Relaxed surfaces of BiGaTeO6 (P-31c)

Miller indices refer to the conventional cell with roughly a = 5.2 Å, c = 9.9 Å. A slab's termination, or an adsorbate's site, needn't be the most stable one. Unless it was free, the lattice is the bulk crystal's, which may come from another functional.

A (0001) slab (8 Bi, 8 Ga, 48 O and 8 Te atoms), relaxed in r2SCAN:
72
Lattice="5.1643 0 0 0 8.9448 0 0 0 34.4887" pbc="T T F"
Bi 0.017 8.899 7.621
O 1.855 0.005 8.638
O 4.179 1.52 8.627
O 1.596 2.655 8.594
O 1.533 6.289 8.617
O 4.528 4.523 8.667
O 4.219 7.374 8.677
Ga 0.026 3.037 9.656
Te 0.037 5.921 9.7
Te 2.529 1.525 9.753
Ga 2.539 7.403 9.792
O 3.537 2.797 10.741
O 3.205 0.037 10.756
O 0.953 1.632 10.836
O 0.735 4.506 10.83
O 3.591 6.12 10.782
O 0.888 7.27 10.861
Bi 2.584 4.49 12.223
Bi 0.009 8.928 12.254
O 1.91 8.903 13.644
O 4.235 1.688 13.669
O 1.603 2.842 13.668
O 4.511 4.445 13.684
O 1.662 6.133 13.661
O 4.179 7.291 13.665
Ga 2.585 1.497 14.732
Te 0.006 2.985 14.745
Ga 0.004 5.957 14.75
Te 2.584 7.448 14.736
O 0.933 1.669 15.81
O 3.573 2.834 15.826
O 0.679 4.436 15.835
O 3.51 6.148 15.821
O 0.987 7.304 15.805
O 3.247 8.914 15.796
Bi 5.159 0.007 17.248
Bi 2.587 4.465 17.24
O 1.903 0.037 18.654
O 4.173 1.639 18.662
O 1.649 2.803 18.678
O 4.5 4.504 18.693
O 1.595 6.113 18.684
O 4.237 7.269 18.667
Te 2.576 1.487 19.743
Ga 2.578 7.46 19.739
Ga 5.161 2.976 19.756
Te 5.162 5.969 19.753
O 3.235 0.027 20.805
O 0.98 1.631 20.821
O 3.512 2.784 20.82
O 0.672 4.514 20.845
O 3.568 6.127 20.824
O 0.92 7.284 20.828
Bi 2.573 4.489 22.235
Bi 5.163 8.927 22.266
O 1.694 6.147 23.628
O 4.209 1.675 23.748
O 1.629 2.841 23.653
O 4.541 4.436 23.732
O 4.155 7.297 23.706
O 1.847 8.911 23.659
Te 0.053 2.947 24.736
Ga 0.043 6.015 24.696
Ga 2.556 1.436 24.833
Te 2.545 7.496 24.789
O 3.527 6.043 25.812
O 3.218 8.894 25.821
O 0.986 1.818 25.895
O 3.568 2.953 25.862
O 0.727 4.467 25.851
O 1.049 7.129 25.871
Bi 2.565 4.518 26.868

A (0001) slab (4 Bi, 4 Ga, 24 O and 4 Te atoms), relaxed in r2SCAN with the first 18 atoms held:
36
Lattice="5.1643 0 0 -2.5821 4.4724 0 0 0 33.0602" pbc="T T F"
Bi 0 0 12.237
O -0.928 1.674 13.666
O 1.596 2.832 13.666
O -0.669 4.439 13.666
Ga 2.582 1.491 14.741
Te 0 2.982 14.741
O 0.928 1.674 15.816
O -1.596 2.832 15.816
O 0.669 4.439 15.816
Bi 0 0 17.244
O 1.913 0.034 18.673
O 4.178 1.64 18.673
O 1.655 2.799 18.673
Te 2.582 1.491 19.748
Ga 0 2.982 19.748
O 3.251 0.034 20.823
O 0.986 1.64 20.823
O 3.51 2.799 20.823
Bi 0 0 7.389
O -0.748 1.594 8.452
O 1.575 3.027 8.452
O -0.827 4.323 8.452
Ga 0 2.982 9.645
Te 2.582 1.491 9.756
O 0.938 1.673 10.778
O -1.603 2.824 10.778
O 0.664 4.448 10.778
Bi 0 0 22.337
O -0.909 1.649 23.396
O 1.608 2.861 23.396
O -0.699 4.435 23.396
Te 0 2.982 24.619
Ga 2.582 1.491 24.699
O 0.915 1.64 25.508
O -1.619 2.86 25.508
O 0.704 4.444 25.508

A (10-12) slab (8 Bi, 8 Ga, 48 O and 8 Te atoms), relaxed in r2SCAN:
72
Lattice="5.1643 0 0 0 13.4275 0 0 0 26.788" pbc="T T F"
O 4.106 3.921 7.353
O 1.459 10.342 7.398
O 3.138 6.481 7.627
O 0.586 13.073 7.554
O 1.622 3.172 7.938
Te 2.642 4.77 8.141
O 4.131 9.708 8.109
Ga 0.003 11.428 8.076
Bi 2.291 0.567 8.231
Bi 0.002 7.531 8.41
O 3.365 12.037 8.653
O 0.932 5.438 8.782
Ga 0.012 3.62 8.898
Te 2.512 10.299 8.94
O 4.577 1.806 9.307
O 1.901 8.497 9.368
O 3.492 4.542 9.808
O 0.949 11.178 9.77
O 1.726 0.682 10.388
O 4.398 7.421 10.458
O 0.793 3.384 10.72
O 3.297 10.134 10.698
Te 0.114 1.592 11.044
Ga 2.675 8.299 11.131
O 4.378 13.319 11.392
O 1.718 6.56 11.503
Bi 0.018 11.118 11.805
Bi 2.568 4.345 11.887
O 3.723 2.254 11.984
O 1.057 8.949 12.045
Ga 2.713 0.566 12.191
Te 0.108 7.291 12.255
O 4.513 5.576 12.643
O 1.113 1.559 12.68
O 1.934 12.247 12.671
O 3.698 8.246 12.752
O 4.048 11.181 14.036
O 3.233 0.424 14.145
O 1.469 4.44 14.108
O 0.648 7.18 14.117
Te 2.474 12.136 14.533
Ga 5.033 5.433 14.597
O 1.525 10.478 14.743
O 4.024 3.746 14.804
Bi 0.014 1.655 14.901
Bi 2.565 8.31 14.983
O 0.864 12.867 15.285
O 3.368 6.108 15.396
Te 2.468 4.408 15.744
Ga 5.071 11.128 15.657
O 1.789 2.616 16.068
O 4.449 9.293 16.09
O 3.348 12.006 16.329
O 0.856 5.318 16.4
O 4.254 1.458 16.98
O 1.633 8.249 17.018
O 0.681 10.93 17.42
O 3.169 4.194 17.481
Te 0.07 9.128 17.848
Ga 2.57 2.38 17.89
O 1.65 0.562 18.006
O 4.382 7.39 18.134
Bi 2.58 11.896 18.378
Te 5.105 1.229 18.646
Bi 0.291 5.432 18.557
Ga 2.579 7.999 18.712
O 3.615 9.72 18.679
O 0.96 2.828 18.85
O 1.996 6.354 19.234
O 4.608 12.946 19.161
O 3.64 2.079 19.435
O 1.123 9.085 19.39

A (10-10) slab (6 Bi, 6 Ga, 36 O and 6 Te atoms), relaxed in r2SCAN:
54
Lattice="5.1643 0 0 0 10.0143 0 0 0 29.368" pbc="T T F"
O 4.118 1.569 7.343
O 1.046 3.438 7.343
Ga 2.582 2.504 7.632
O 1.52 1.282 8.639
O 3.644 3.725 8.639
Te 0 2.504 8.666
O 4.411 1.487 10.131
O 0.753 3.521 10.131
Bi 2.664 5.094 10.338
Bi 2.5 9.928 10.338
O 4.44 6.368 10.398
O 0.725 8.653 10.398
Ga 0 2.504 11.593
Te 0 7.511 11.711
O 1.69 1.366 11.801
O 3.474 3.642 11.801
O 1.605 6.41 11.949
O 3.559 8.612 11.949
O 4.193 1.474 12.965
O 0.971 3.533 12.965
Te 2.582 2.504 13.133
O 4.246 6.478 13.106
O 0.919 8.544 13.106
Ga 2.582 7.511 13.261
O 1.932 1.407 14.563
O 3.232 3.6 14.563
Bi 0 0 14.684
Bi 0 5.007 14.684
O 1.932 6.414 14.805
O 3.232 8.607 14.805
Ga 2.582 2.504 16.107
Te 2.582 7.511 16.235
O 4.246 1.47 16.262
O 0.919 3.537 16.262
O 4.193 6.481 16.404
O 0.971 8.54 16.404
O 1.605 1.403 17.419
O 3.559 3.605 17.419
O 1.69 6.373 17.567
O 3.474 8.649 17.567
Te 0 2.504 17.657
Ga 0 7.511 17.775
Bi 2.664 0.087 19.03
O 4.44 1.361 18.971
O 0.725 3.646 18.971
Bi 2.5 4.921 19.03
O 4.411 6.494 19.237
O 0.753 8.528 19.237
O 1.52 6.289 20.729
Te 0 7.511 20.702
O 3.644 8.732 20.729
Ga 2.582 7.511 21.736
O 4.118 6.576 22.025
O 1.046 8.445 22.025

A (11-24) slab (12 Bi, 12 Ga, 72 O and 12 Te atoms), relaxed in r2SCAN:
108
Lattice="8.9448 0 0 0 14.3863 0 0 0 24.0599" pbc="T T F"
O 8.854 4.31 6.911
O 0.091 11.503 6.911
O 2.167 1.856 7.03
O 6.777 9.05 7.03
O 2.654 4.729 7.344
O 6.291 11.922 7.344
O 6.356 5.132 7.527
O 2.588 12.325 7.527
Te 1.371 3.39 7.643
Te 7.574 10.583 7.643
Bi 0.28 0.136 7.712
O 6.107 2.139 7.673
Bi 8.665 7.329 7.712
O 2.837 9.332 7.673
Ga 7.322 3.473 7.797
Ga 1.622 10.667 7.797
O 8.827 2.179 8.215
O 0.117 9.372 8.215
O 4.441 6.657 8.914
O 4.504 13.85 8.914
Bi 4.656 1.859 9.089
Ga 2.976 5.353 9.141
O 1.405 6.827 9.106
Bi 4.289 9.052 9.089
Ga 5.969 12.546 9.141
O 7.539 14.02 9.106
Te 5.961 5.518 9.318
O 7.249 7.04 9.273
Te 2.984 12.711 9.318
O 1.696 14.233 9.273
O 1.616 3.841 9.46
O 7.329 11.034 9.46
O 4.57 4.217 9.594
O 7.354 4.155 9.641
O 1.59 11.348 9.641
O 4.375 11.411 9.594
O 6.103 1.477 10.776
O 2.842 8.671 10.776
O 8.881 1.361 10.893
O 0.064 8.554 10.893
Te 7.465 0.069 11.024
O 2.737 5.819 11.018
Te 1.479 7.262 11.024
O 6.208 13.012 11.018
O 2.685 1.654 11.21
Bi 0.04 3.715 11.236
O 6.071 5.974 11.197
O 6.259 8.847 11.21
Bi 8.905 10.908 11.236
O 2.874 13.167 11.197
Ga 1.477 0.182 11.276
Ga 7.468 7.375 11.276
O 8.933 6.091 11.428
O 0.011 13.284 11.428
O 4.484 3.178 12.632
O 4.461 10.372 12.632
Ga 5.95 1.894 12.784
Bi 4.433 5.554 12.824
Ga 2.995 9.087 12.784
Bi 4.512 12.748 12.824
O 7.158 0.422 12.85
O 7.346 3.295 12.863
O 1.787 7.615 12.85
O 1.599 10.489 12.863
Te 2.993 2.007 13.036
O 1.735 3.45 13.042
Te 5.952 9.2 13.036
O 7.21 10.643 13.042
O 4.408 0.715 13.167
O 4.536 7.908 13.167
O 1.63 0.599 13.284
O 7.314 7.792 13.284
O 6.063 5.115 14.419
O 2.882 12.308 14.419
O 8.847 5.052 14.466
O 0.097 12.245 14.466
O 2.856 5.428 14.6
O 6.088 12.622 14.6
Te 7.456 3.751 14.742
Te 1.489 10.944 14.742
O 6.169 2.229 14.787
O 2.776 9.422 14.787
Ga 1.497 3.916 14.919
Ga 7.448 11.109 14.919
Bi 0.183 0.217 14.97
O 3.067 2.442 14.954
Bi 8.761 7.41 14.97
O 5.878 9.636 14.954
O 0.031 2.612 15.146
O 8.914 9.805 15.146
O 4.59 7.09 15.845
O 4.355 14.283 15.845
Bi 4.752 1.94 16.348
Ga 6.095 5.796 16.263
Bi 4.192 9.134 16.348
Ga 2.85 12.989 16.263
Te 3.101 5.879 16.417
O 7.31 7.13 16.387
Te 5.844 13.073 16.417
O 1.635 14.323 16.387
O 7.061 4.137 16.533
O 1.884 11.331 16.533
O 1.818 4.54 16.716
O 7.126 11.733 16.716
O 6.64 0.22 17.03
O 2.305 7.413 17.03
O 4.563 4.96 17.149
O 4.382 12.153 17.149
